Relaxed crystal structures

BaFeO3 (P63/mmc), relaxed in r2SCAN+U:
{"group": "P6_3/mmc", "cell": {"a": 5.665, "c": 13.858}, "sites": [["Ba", "2b", 0, 0, 0.25], ["Ba", "4f", "1/3", "2/3", 0.0903], ["Fe", "2a", 0, 0, 0], ["Fe", "4f", "1/3", "2/3", 0.6554], ["O", "6h", 0.5188, 0.0376, 0.25], ["O", "12k", 0.1685, 0.337, 0.5815]]}

Ba3Cr2WO9 (P63/mmc), relaxed in r2SCAN:
{"group": "P6_3/mmc", "cell": {"a": 5.704, "c": 14}, "sites": [["Ba", "2b", 0, 0, 0.25], ["Ba", "4f", "1/3", "2/3", 0.101], ["Cr", "4f", "1/3", "2/3", 0.6604], ["W", "2a", 0, 0, 0], ["O", "6h", 0.5162, 0.0324, 0.25], ["O", "12k", 0.1608, 0.3216, 0.5784]]}

Ba3Cr2MoO9 (P63/mmc), relaxed in r2SCAN:
{"group": "P6_3/mmc", "cell": {"a": 5.693, "c": 13.952}, "sites": [["Ba", "2b", 0, 0, 0.25], ["Ba", "4f", "1/3", "2/3", 0.0998], ["Cr", "4f", "1/3", "2/3", 0.6599], ["Mo", "2a", 0, 0, 0], ["O", "6h", 0.5164, 0.0328, 0.25], ["O", "12k", 0.1616, 0.3232, 0.5787]]}

Ba3NiSb2O9 (P63/mmc), relaxed in r2SCAN:
{"group": "P6_3/mmc", "cell": {"a": 5.844, "c": 14.434}, "sites": [["Ba", "2b", 0, 0, 0.25], ["Ba", "4f", "1/3", "2/3", 0.0876], ["Ni", "2a", 0, 0, 0], ["Sb", "4f", "1/3", "2/3", 0.6512], ["O", "6h", 0.5182, 0.0364, 0.25], ["O", "12k", 0.1685, 0.337, 0.5836]]}

Ba3ErMn2O9 (P63/mmc), relaxed in r2SCAN:
{"group": "P6_3/mmc", "cell": {"a": 5.781, "c": 14.174}, "sites": [["Ba", "2b", 0, 0, 0.25], ["Ba", "4f", "1/3", "2/3", 0.0972], ["Er", "2a", 0, 0, 0], ["Mn", "4f", "1/3", "2/3", 0.6584], ["O", "6h", 0.5227, 0.0454, 0.25], ["O", "12k", 0.1785, 0.357, 0.5892]]}

Ba3NiSb2O9 (P-3m1), relaxed in r2SCAN:
{"group": "P-3m1", "cell": {"a": 5.757, "c": 7.087}, "sites": [["Ba", "1a", 0, 0, 0], ["Ba", "2d", "1/3", "2/3", 0.655], ["Ni", "1b", 0, 0, 0.5], ["Sb", "2d", "1/3", "2/3", 0.1729], ["O", "3e", 0.5, 0, 0], ["O", "6i", 0.17, 0.83, 0.3242]]}
